Relaxed structures: P213 CoSi(111) on C2/m MnPS3(001)

1 cell of CoSi(111) on 1 of MnPS3(001), with [1-10] along [1-10]; the film is strained by −2.6% and −2.6% in the plane and +2.2% along its normal. The learned potential PET-MAD placed the film on the substrate, for up to three pairs of terminations. DFT then relaxed up to 6 Å on each side of the interface, with the rest of the substrate held and the rest of the film rigid, and the same atoms of each slab alone.

The interface (20 Co, 6 Mn, 6 P, 18 S and 20 Si atoms), relaxed in r2SCAN+rVV10:
70
Lattice="3.0137 -5.2192 0 6.0274 0 0 0 0 44.8" pbc="T T F"
S 3.032 -3.523 7.271
S 6.046 -1.696 7.271
S 3.108 0 7.279
P 5.069 0 7.791
Mn 5.066 -3.475 8.889
Mn 2.052 -1.744 8.889
P 5.063 0 9.986
S 7.1 -3.523 10.506
S 4.086 -1.696 10.506
S 0.997 0 10.498
S 5.019 -3.523 13.768
S 2.006 -1.696 13.768
S 5.095 0 13.776
P 1.029 0 14.288
Mn 7.054 -3.475 15.385
Mn 4.04 -1.744 15.385
P 1.023 0 16.483
S 3.06 -3.523 17.002
S 6.074 -1.696 17.002
S 2.985 0 16.994
S 6.975 -3.493 20.235
S 4.033 -1.684 20.235
S 1.044 -0.042 20.247
P 3.016 0 20.752
Mn 3.011 -3.476 21.762
Mn 6.025 -1.744 21.912
P 3.014 0 22.93
S 8.032 -5.152 23.462
S 4.966 -3.518 23.462
S 2.07 -1.77 23.463
Co 8.191 -4.743 25.587
Co 4.535 -3.584 25.587
Co 2.344 -2.11 25.588
Si 6.588 -3.194 26.231
Si 4.489 -1.497 26.23
Si 0.98 -0.527 26.231
Co 3.014 0 27.052
Si 3.015 -3.479 27.265
Co 5.174 -2.964 28.069
Co 1.489 -1.867 28.069
Co 5.395 -0.387 28.069
Si 4.526 -4.995 28.86
Si 6.974 -4.03 28.86
Si 3.572 -1.413 28.86
Co 3.015 -3.479 29.591
Si 6.028 -1.74 29.833
Co 5.41 -3.846 30.652
Co 2.135 -1.223 30.652
Co 4.513 -0.151 30.652
Si 3.58 -4.885 31.448
Si 7.542 -3.266 31.447
Si 3.949 -2.288 31.447
Co 6.028 -1.739 32.167
Si 3.015 0 32.407
Co 8.169 -4.702 33.219
Co 4.51 -3.624 33.22
Co 2.391 -2.112 33.219
Si 6.597 -3.147 34.014
Si 4.525 -1.528 34.014
Si 0.936 -0.543 34.015
Co 3.016 0 34.693
Si 3.014 -3.48 34.972
Co 5.207 -2.965 35.786
Co 1.474 -1.836 35.786
Co 5.377 -0.415 35.789
Si 4.55 -4.979 36.667
Si 6.976 -4.053 36.667
Si 3.548 -1.4 36.666
Co 3.017 -3.478 37.122
Si 6.026 -1.742 37.584

The strained slab of P213 CoSi(111) alone (20 Co and 20 Si atoms), relaxed in r2SCAN+rVV10:
40
Lattice="3.0137 -5.2192 0 6.0274 0 0 0 0 25.6" pbc="T T F"
Co 8.223 -4.646 6.833
Co 4.434 -3.604 6.833
Co 2.413 -2.187 6.833
Si 6.541 -3.173 7.283
Si 4.529 -1.467 7.285
Si 0.986 -0.578 7.284
Co 6.028 -5.218 8.16
Si 3.014 -3.479 8.501
Co 5.192 -2.965 9.224
Co 1.481 -1.85 9.225
Co 5.384 -0.402 9.225
Si 4.525 -4.992 10.002
Si 6.976 -4.031 10.002
Si 3.569 -1.414 10.001
Co 3.014 -3.479 10.77
Si 6.027 -1.739 10.983
Co 5.409 -3.846 11.799
Co 2.134 -1.221 11.799
Co 4.512 -0.15 11.799
Si 3.579 -4.885 12.601
Si 7.541 -3.265 12.6
Si 3.948 -2.288 12.6
Co 6.027 -1.738 13.32
Si 3.014 0 13.56
Co 8.168 -4.701 14.372
Co 4.509 -3.624 14.373
Co 2.391 -2.112 14.372
Si 6.597 -3.147 15.167
Si 4.525 -1.528 15.167
Si 0.935 -0.542 15.168
Co 6.029 -5.218 15.846
Si 3.013 -3.479 16.125
Co 5.207 -2.964 16.939
Co 1.474 -1.835 16.939
Co 5.376 -0.414 16.942
Si 4.55 -4.978 17.82
Si 6.975 -4.052 17.82
Si 3.547 -1.399 17.819
Co 3.016 -3.477 18.275
Si 6.025 -1.741 18.737

The interface (20 Co, 6 Mn, 6 P, 18 S and 20 Si atoms), relaxed in r2SCAN+rVV10:
70
Lattice="3.0137 -5.2192 0 6.0274 0 0 0 0 43.2" pbc="T T F"
S 3.032 -3.523 6.585
S 6.046 -1.696 6.585
S 3.108 0 6.593
P 5.069 0 7.105
Mn 5.066 -3.475 8.202
Mn 2.052 -1.744 8.202
P 5.063 0 9.299
S 7.1 -3.523 9.819
S 4.086 -1.696 9.819
S 0.997 0 9.811
S 5.019 -3.523 13.082
S 2.006 -1.696 13.082
S 5.095 0 13.09
P 1.029 0 13.601
Mn 7.054 -3.475 14.699
Mn 4.04 -1.744 14.699
P 1.023 0 15.796
S 3.06 -3.523 16.316
S 6.074 -1.696 16.316
S 2.985 0 16.308
S 4.068 -5.067 19.623
S 7.138 -3.617 19.613
S 3.849 -1.782 19.612
P 3.012 -0.01 20.122
Mn 6.021 -1.751 20.819
Mn 3.01 -3.483 21.695
P 3.01 -0.007 22.322
S 5.209 -3.346 22.755
S 1.783 -1.65 22.752
S 5.045 -0.245 22.751
Si 3.012 -3.48 24.312
Co 5.138 -3.005 24.929
Co 1.534 -1.878 24.927
Co 5.376 -0.341 24.927
Si 4.508 -5.009 25.717
Si 6.968 -4.014 25.717
Si 3.586 -1.422 25.716
Co 3.011 -3.481 26.563
Si 6.025 -1.741 26.681
Co 5.41 -3.849 27.513
Co 2.129 -1.22 27.513
Co 4.507 -0.157 27.513
Si 3.582 -4.897 28.327
Si 7.527 -3.268 28.327
Si 3.951 -2.28 28.327
Co 6.024 -1.742 29.03
Si 3.011 -0.003 29.274
Co 8.168 -4.707 30.109
Co 4.508 -3.622 30.109
Co 2.384 -2.116 30.109
Si 6.59 -3.148 30.9
Si 4.525 -1.529 30.899
Si 0.932 -0.551 30.899
Co 3.012 -0.002 31.596
Si 3.011 -3.482 31.861
Co 5.152 -2.963 32.662
Co 1.491 -1.887 32.662
Co 5.402 -0.377 32.663
Si 4.526 -5.01 33.476
Si 6.958 -4.029 33.477
Si 3.577 -1.407 33.477
Co 3.011 -3.482 34.138
Si 6.025 -1.742 34.421
Co 5.378 -3.876 35.213
Co 2.17 -1.235 35.214
Co 4.501 -0.114 35.214
Si 3.599 -4.91 36.078
Si 7.509 -3.274 36.081
Si 3.958 -2.257 36.079
Co 6.027 -1.741 36.573

The strained slab of P213 CoSi(111) alone (20 Co and 20 Si atoms), relaxed in r2SCAN+rVV10:
40
Lattice="3.0137 -5.2192 0 6.0274 0 0 0 0 25.6" pbc="T T F"
Si 3.012 -3.485 6.557
Co 5.147 -2.905 7.443
Co 1.443 -1.917 7.445
Co 5.452 -0.4 7.446
Si 4.548 -4.972 7.965
Si 6.977 -4.065 7.964
Si 3.533 -1.405 7.964
Co 3.01 -3.48 8.897
Si 6.023 -1.742 9.161
Co 5.383 -3.874 9.891
Co 2.163 -1.228 9.891
Co 4.496 -0.12 9.892
Si 3.576 -4.896 10.704
Si 7.528 -3.262 10.704
Si 3.952 -2.283 10.704
Co 6.023 -1.741 11.436
Si 3.009 -0.001 11.658
Co 8.166 -4.706 12.497
Co 4.506 -3.621 12.498
Co 2.382 -2.115 12.497
Si 6.588 -3.147 13.289
Si 4.523 -1.528 13.288
Si 0.93 -0.55 13.288
Co 3.01 -0.001 13.984
Si 3.009 -3.481 14.249
Co 5.151 -2.962 15.05
Co 1.49 -1.886 15.051
Co 5.4 -0.376 15.051
Si 4.524 -5.009 15.864
Si 6.956 -4.028 15.865
Si 3.575 -1.406 15.865
Co 3.009 -3.481 16.526
Si 6.024 -1.741 16.809
Co 5.376 -3.874 17.601
Co 2.168 -1.234 17.602
Co 4.5 -0.113 17.602
Si 3.597 -4.909 18.466
Si 7.507 -3.273 18.469
Si 3.956 -2.256 18.467
Co 6.025 -1.74 18.961
